Relaxed structures from a DFT study of Be on Si's site next to interstitial H in SiC (P63mc)

They can include metastable forms and reference structures, such as a clean host or a free molecule. Learned potentials proposed many of the starting structures, and made any amorphous part.

A periodic cell (BeC80HSi79, charge -1), relaxed in HSE06:
161
Lattice="-6.1558 10.6622 0 7.6948 -2.6655 -10.0772 -12.3116 -5.3311 0" pbc="T T T"
Si -0.009 -5.327 -10.072
Si -1.529 -2.66 -10.076
Si 1.535 -2.662 -10.071
Si 4.619 -2.662 -10.072
Si -9.23 0.001 -10.073
Si -6.155 -0.003 -10.075
Si -3.08 -0.01 -10.072
Si 0.001 -0.006 -10.07
Si -10.768 2.67 -10.071
Si -7.697 2.667 -10.075
Si -4.62 2.664 -10.072
Si -1.541 2.66 -10.07
Si 1.54 2.664 -10.072
Si -3.083 5.333 -10.07
Si 0.002 5.332 -10.07
C -6.153 -5.33 -8.19
C -3.078 -5.338 -8.226
C -7.693 -2.669 -8.187
C -4.624 -2.662 -8.227
C -1.532 -2.662 -8.225
C 1.538 -2.667 -8.183
C 4.618 -2.664 -8.185
C -9.232 0 -8.186
C -6.152 0 -8.186
C -3.079 -0.004 -8.186
C -0.002 -0.001 -8.183
C 3.079 0 -8.188
C -10.774 2.67 -8.184
C -7.693 2.669 -8.186
C -4.618 2.665 -8.185
C -1.541 2.663 -8.183
C 1.539 2.665 -8.185
C -6.159 5.332 -8.186
C -3.08 5.331 -8.183
C -0.001 5.331 -8.183
Be -3.079 -3.554 -8.072
Si -4.586 -6.189 -7.576
Si -6.115 -3.543 -7.577
Si -0.041 -3.542 -7.575
Si -7.688 -0.891 -7.562
Si -4.607 -0.93 -7.576
Si -1.55 -0.93 -7.575
Si 1.537 -0.891 -7.559
Si 4.625 -0.883 -7.561
Si -9.232 1.783 -7.562
Si -6.16 1.775 -7.561
Si -3.081 1.767 -7.558
Si -0.001 1.771 -7.558
Si 3.084 1.778 -7.56
Si -4.627 4.445 -7.558
Si -1.542 4.441 -7.556
Si 1.541 4.443 -7.558
Si -7.726 4.472 -7.576
Si -3.082 7.112 -7.558
Si 0.004 7.113 -7.558
H -3.07 -3.556 -6.498
C -7.691 -6.217 -5.665
C -9.232 -3.554 -5.664
C -6.149 -3.551 -5.665
C -10.773 -0.889 -5.664
C -7.694 -0.889 -5.665
C -4.617 -0.897 -5.664
C -1.539 -0.896 -5.664
C 1.541 -0.888 -5.662
C -12.311 1.778 -5.663
C -9.234 1.777 -5.665
C -6.157 1.776 -5.663
C -3.08 1.773 -5.662
C -0.001 1.776 -5.663
C -10.766 4.447 -5.664
C -7.702 4.447 -5.664
C -4.621 4.443 -5.662
C -1.541 4.441 -5.663
C -6.161 7.112 -5.662
C -3.078 7.109 -5.662
C -3.077 -3.554 -5.424
Si -6.149 -5.327 -5.045
Si -7.69 -2.667 -5.044
Si -4.641 -2.652 -4.991
Si -1.515 -2.652 -4.988
Si -9.232 0.001 -5.043
Si -6.152 -0.003 -5.045
Si -3.079 -0.009 -5.044
Si -0.003 -0.004 -5.044
Si 3.081 0 -5.042
Si -10.771 2.67 -5.044
Si -7.695 2.67 -5.045
Si -4.619 2.664 -5.041
Si -1.541 2.662 -5.041
Si 1.54 2.664 -5.042
Si -9.234 5.303 -4.989
Si -6.163 5.335 -5.044
Si -3.082 5.331 -5.042
Si 0 5.332 -5.042
Si -4.62 7.996 -5.042
Si -1.538 8 -5.043
C -9.231 -5.332 -3.155
C -10.773 -2.666 -3.157
C -7.694 -2.665 -3.153
C -12.314 0 -3.157
C -9.233 0.001 -3.156
C -6.154 -0.001 -3.153
C 0 -0.002 -3.153
C -13.849 2.668 -3.155
C -10.772 2.666 -3.153
C -7.695 2.667 -3.153
C -4.618 2.665 -3.15
C -1.541 2.664 -3.154
C -3.081 5.33 -3.154
C -4.63 -2.658 -3.111
C -3.078 -0.002 -3.149
C -12.31 5.332 -3.149
C -9.234 5.316 -3.11
C -6.158 5.332 -3.148
C -7.681 8.004 -3.109
C -4.616 7.998 -3.148
Si -10.772 -4.445 -2.525
Si -7.694 -4.441 -2.518
Si -12.312 -1.778 -2.522
Si -9.234 -1.777 -2.521
Si -6.165 -1.772 -2.501
Si -3.078 -1.774 -2.502
Si -13.854 0.89 -2.526
Si -10.773 0.888 -2.521
Si -7.691 0.89 -2.525
Si -4.617 0.887 -2.518
Si -1.538 0.888 -2.519
Si -9.234 3.543 -2.501
Si -15.387 3.555 -2.519
Si -12.31 3.554 -2.519
Si -6.157 3.554 -2.518
Si -3.078 3.554 -2.52
Si -10.776 6.218 -2.502
Si -7.693 6.218 -2.502
Si -4.618 6.22 -2.518
Si -6.147 8.89 -2.5
C -10.772 -4.452 -0.642
C -12.313 -1.778 -0.638
C -9.234 -1.777 -0.637
C -6.162 -1.774 -0.612
C -13.86 0.894 -0.643
C -10.773 0.888 -0.637
C -7.685 0.894 -0.641
C -4.616 0.888 -0.623
C -1.538 0.888 -0.624
C -9.234 3.547 -0.612
C -15.388 3.555 -0.624
C -12.311 3.554 -0.624
C -6.156 3.555 -0.623
C -3.078 3.554 -0.626
C -13.85 6.221 -0.624
C -10.775 6.219 -0.611
C -7.695 6.218 -0.611
C -4.618 6.22 -0.623
C -9.234 8.886 -0.611
C -6.152 8.887 -0.611
Si -13.844 -2.662 0
Si -10.773 -2.677 0.001
Si -15.387 0.002 0.001
Si -12.322 0.005 0
Si -4.615 2.666 0

A periodic cell (BeC80HSi79, net moment 1 μB), relaxed in HSE06:
161
Lattice="-6.1558 10.6622 0 7.6948 -2.6655 -10.0772 -12.3116 -5.3311 0" pbc="T T T"
Si -6.153 -5.322 -10.074
Si -3.071 -5.331 -10.075
Si 1.54 -2.666 -10.076
Si -7.708 -2.64 -10.071
Si -4.603 -2.641 -10.069
Si -0.002 0.001 -10.076
Si 3.075 0.006 -10.075
H -6.147 -0.071 -9.058
C -6.155 -5.326 -8.187
C -3.076 -5.332 -8.188
C -7.696 -2.658 -8.183
C -4.615 -2.659 -8.181
C -1.539 -2.666 -8.188
C 1.539 -2.666 -8.188
C 4.618 -2.664 -8.19
C -9.228 -0.001 -8.192
C -3.083 -0.001 -8.187
C 0 0.001 -8.188
C 3.078 0.002 -8.188
C -10.77 2.665 -8.189
C -7.69 2.656 -8.192
C -4.62 2.655 -8.189
C -1.541 2.663 -8.187
C 1.538 2.667 -8.19
C -6.156 5.326 -8.19
C -3.078 5.329 -8.188
C -0.001 5.331 -8.189
C -6.154 -0.014 -7.982
Si -4.615 -6.22 -7.56
Si -3.076 -3.556 -7.556
Si -0.002 -3.558 -7.561
Si -6.155 -3.548 -7.555
Si -1.54 -0.887 -7.559
Si 1.537 -0.888 -7.559
Si 4.618 -0.887 -7.561
Si -9.229 1.773 -7.559
Si -3.08 1.773 -7.554
Si -0.001 1.778 -7.557
Si 3.076 1.779 -7.559
Si -7.695 4.436 -7.561
Si -4.617 4.436 -7.563
Si -1.539 4.44 -7.56
Si 1.541 4.445 -7.563
Si -3.077 7.108 -7.561
Si 0.001 7.109 -7.562
Si -7.718 -0.899 -7.507
Si -4.591 -0.9 -7.503
Si -6.155 1.793 -7.521
C -7.694 -6.216 -5.667
C -9.234 -3.551 -5.665
C -3.078 -3.556 -5.66
C -6.155 -3.548 -5.661
C -10.771 -0.888 -5.666
C -1.538 -0.888 -5.661
C 1.538 -0.888 -5.667
C -12.311 1.779 -5.667
C -9.228 1.773 -5.664
C -3.078 1.776 -5.656
C 0 1.778 -5.662
C -10.772 4.443 -5.667
C -7.696 4.439 -5.664
C -4.619 4.44 -5.666
C -1.539 4.443 -5.665
C -6.16 7.104 -5.669
C -3.078 7.11 -5.667
C -7.705 -0.895 -5.626
C -4.603 -0.895 -5.623
C -6.154 1.785 -5.634
Si -3.081 5.332 -5.052
Si 0.002 5.332 -5.051
Si -4.623 7.994 -5.051
Si -6.154 -5.327 -5.047
Si -7.697 -2.67 -5.025
Si -4.613 -2.671 -5.023
Si -1.54 -2.666 -5.039
Si -9.238 0 -5.026
Si -6.154 -0.002 -5.022
Si -3.07 0.001 -5.022
Si 0.001 0 -5.039
Si 3.076 0.003 -5.048
Si -10.766 2.663 -5.049
Si -7.696 2.666 -5.028
Si -4.613 2.668 -5.028
Si -1.539 2.667 -5.038
Si 1.539 2.667 -5.039
Si -9.234 5.329 -5.039
Si -6.158 5.329 -5.043
Si -1.539 8.001 -5.048
C -9.236 -5.322 -3.166
C -12.303 0.001 -3.163
C -13.851 2.678 -3.151
C -10.76 2.66 -3.168
C -12.309 5.339 -3.164
C -6.159 5.329 -3.153
C -3.087 5.332 -3.163
C -4.631 7.992 -3.17
C -10.773 -2.662 -3.149
C -7.694 -2.67 -3.141
C -4.616 -2.669 -3.139
C -9.234 0 -3.141
C -6.154 -0.001 -3.137
C -3.072 0.003 -3.137
C 0 0.001 -3.149
C -7.694 2.665 -3.142
C -4.613 2.669 -3.141
C -1.537 2.67 -3.147
C -9.235 5.329 -3.149
C -7.698 7.996 -3.15
Si -13.851 0.881 -2.56
Si -10.772 -4.441 -2.518
Si -7.694 -4.449 -2.519
Si -12.311 -1.773 -2.519
Si -9.233 -1.778 -2.514
Si -6.155 -1.78 -2.511
Si -3.078 -1.777 -2.513
Si -10.769 0.892 -2.52
Si -7.694 0.889 -2.512
Si -4.614 0.89 -2.512
Si -1.535 0.892 -2.513
Si -15.425 3.566 -2.54
Si -12.278 3.565 -2.538
Si -9.232 3.553 -2.514
Si -6.156 3.555 -2.515
Si -3.075 3.559 -2.516
Si -10.773 6.217 -2.512
Si -7.698 6.219 -2.519
Si -4.623 6.222 -2.526
Si -6.16 8.885 -2.518
C -13.85 0.805 -0.684
C -15.422 3.556 -0.68
C -12.282 3.553 -0.678
C -10.768 -4.442 -0.623
C -12.309 -1.769 -0.623
C -9.23 -1.778 -0.621
C -6.156 -1.779 -0.619
C -10.765 0.89 -0.627
C -7.692 0.889 -0.619
C -4.614 0.892 -0.619
C -1.536 0.895 -0.62
Be -13.853 2.806 -0.637
C -9.233 3.549 -0.619
C -6.156 3.556 -0.622
C -3.076 3.563 -0.621
C -13.85 6.212 -0.627
C -10.778 6.215 -0.619
C -7.7 6.219 -0.624
C -4.626 6.222 -0.632
C -9.236 8.886 -0.621
C -6.16 8.883 -0.622
Si -7.694 -2.674 -0.001
Si -9.23 0.001 0.001
Si -3.076 0.002 0
Si -16.909 2.673 -0.014
Si -10.794 2.672 -0.01
Si -18.463 5.33 -0.001
Si -15.377 5.302 -0.011
Si -12.323 5.299 -0.009
Si -9.239 5.327 0
Si -6.161 5.334 -0.002
Si -10.775 7.992 0.001
Si -7.696 7.997 -0.001

A periodic cell (BeC80HSi79, charge -1), relaxed in HSE06:
161
Lattice="-6.1558 10.6622 0 7.6948 -2.6655 -10.0772 -12.3116 -5.3311 0" pbc="T T T"
H -6.143 0.002 -9.041
C -6.154 -5.327 -8.19
C -3.077 -5.331 -8.191
C -7.692 -2.658 -8.194
C -4.619 -2.658 -8.192
C -1.541 -2.664 -8.191
C 1.538 -2.666 -8.19
C 4.618 -2.665 -8.192
C -9.226 -0.001 -8.195
C -3.085 -0.001 -8.189
C 0 0.001 -8.19
C 3.078 0.001 -8.191
C -10.769 2.664 -8.191
C -7.689 2.66 -8.192
C -4.621 2.659 -8.191
C -1.541 2.664 -8.189
C 1.54 2.666 -8.194
C -6.157 5.329 -8.192
C -3.078 5.331 -8.191
C 0 5.33 -8.192
C -6.154 0 -7.967
Si -4.616 -6.219 -7.563
Si -3.084 -3.553 -7.565
Si -0.004 -3.556 -7.564
Si -6.155 -3.545 -7.562
Si -1.543 -0.885 -7.564
Si 1.539 -0.887 -7.562
Si 4.619 -0.886 -7.563
Si -9.226 1.773 -7.563
Si -3.083 1.774 -7.559
Si 0 1.779 -7.561
Si 3.083 1.781 -7.568
Si -7.697 4.437 -7.566
Si -4.617 4.436 -7.567
Si -1.538 4.441 -7.562
Si 1.545 4.446 -7.568
Si -3.077 7.108 -7.562
Si 0.003 7.108 -7.563
Si -7.714 -0.9 -7.516
Si -4.596 -0.9 -7.512
Si -6.155 1.801 -7.513
C -7.694 -6.219 -5.67
C -9.233 -3.552 -5.671
C -3.079 -3.555 -5.665
C -6.155 -3.549 -5.664
C -10.77 -0.889 -5.671
C -1.538 -0.887 -5.664
C 1.539 -0.888 -5.669
C -12.311 1.777 -5.67
C -9.229 1.774 -5.665
C -3.079 1.777 -5.658
C 0.001 1.778 -5.665
C -10.772 4.443 -5.669
C -7.697 4.441 -5.666
C -4.618 4.441 -5.67
C -1.539 4.442 -5.668
C -6.159 7.106 -5.67
C -3.078 7.109 -5.67
C -7.705 -0.895 -5.63
C -4.603 -0.895 -5.626
C -6.155 1.791 -5.627
Si -6.156 -5.328 -5.046
Si -7.697 -2.67 -5.029
Si -4.615 -2.671 -5.026
Si -1.54 -2.666 -5.042
Si -9.238 0 -5.029
Si -6.155 0 -5.026
Si -3.071 0.001 -5.025
Si 0.002 0 -5.04
Si 3.079 0.003 -5.047
Si -10.77 2.664 -5.046
Si -7.698 2.669 -5.027
Si -4.613 2.671 -5.027
Si -1.538 2.667 -5.039
Si 1.541 2.667 -5.042
Si -9.235 5.33 -5.041
Si -6.157 5.329 -5.044
Si -3.08 5.331 -5.047
Si 0.003 5.33 -5.047
Si -4.619 7.995 -5.047
Si -1.538 7.997 -5.039
C -9.234 -5.324 -3.168
C -10.771 -2.665 -3.153
C -12.305 -0.003 -3.168
C 0.002 0 -3.151
C -13.851 2.666 -3.157
C -10.767 2.663 -3.166
C -12.311 5.338 -3.166
C -9.236 5.33 -3.151
C -6.158 5.33 -3.154
C -3.084 5.327 -3.168
C -7.696 7.996 -3.152
C -4.624 7.993 -3.169
C -7.695 -2.668 -3.144
C -4.616 -2.669 -3.141
C -9.236 0.001 -3.144
C -6.155 0 -3.139
C -3.072 0.003 -3.14
C -7.698 2.667 -3.141
C -4.613 2.668 -3.141
C -1.537 2.668 -3.149
Si -10.767 -4.443 -2.517
Si -7.695 -4.448 -2.52
Si -12.308 -1.772 -2.516
Si -9.234 -1.777 -2.516
Si -6.157 -1.78 -2.513
Si -3.077 -1.778 -2.515
Si -13.851 0.87 -2.524
Si -10.778 0.892 -2.52
Si -7.697 0.889 -2.514
Si -4.615 0.89 -2.513
Si -1.533 0.892 -2.514
Si -15.406 3.563 -2.524
Si -12.296 3.563 -2.522
Si -9.239 3.552 -2.513
Si -6.156 3.555 -2.516
Si -3.075 3.559 -2.513
Si -10.777 6.216 -2.512
Si -7.697 6.218 -2.52
Si -4.615 6.221 -2.525
Si -6.153 8.883 -2.518
C -13.851 0.87 -0.671
C -15.406 3.563 -0.672
C -12.297 3.563 -0.669
C -10.766 -4.44 -0.623
C -12.305 -1.772 -0.622
C -9.233 -1.776 -0.624
C -6.157 -1.778 -0.621
C -10.774 0.89 -0.629
C -7.696 0.889 -0.621
C -4.617 0.888 -0.621
C -1.535 0.891 -0.622
Be -13.853 2.665 -0.588
C -9.236 3.549 -0.619
C -6.156 3.554 -0.623
C -3.08 3.558 -0.62
C -13.85 6.217 -0.63
C -10.778 6.22 -0.619
C -7.697 6.218 -0.626
C -4.618 6.219 -0.634
C -9.234 8.886 -0.622
C -6.156 8.88 -0.624
Si -13.847 -2.656 -0.005
Si -10.774 -2.666 -0.005
Si -7.697 -2.675 -0.006
Si -15.362 0.032 -0.023
Si -12.339 0.032 -0.022
Si -9.242 0.003 -0.005
Si -6.157 -0.001 -0.002
Si -3.074 0.001 -0.003
Si -16.888 2.673 -0.024
Si -10.815 2.674 -0.02
Si -7.699 2.668 -0.003
Si -4.613 2.67 -0.003
Si -18.458 5.328 -0.006
Si -15.376 5.291 -0.022
Si -12.325 5.29 -0.02
Si -9.24 5.327 -0.004
Si -6.15 5.335 -0.007
Si -10.774 7.992 -0.003
Si -7.691 7.996 -0.005
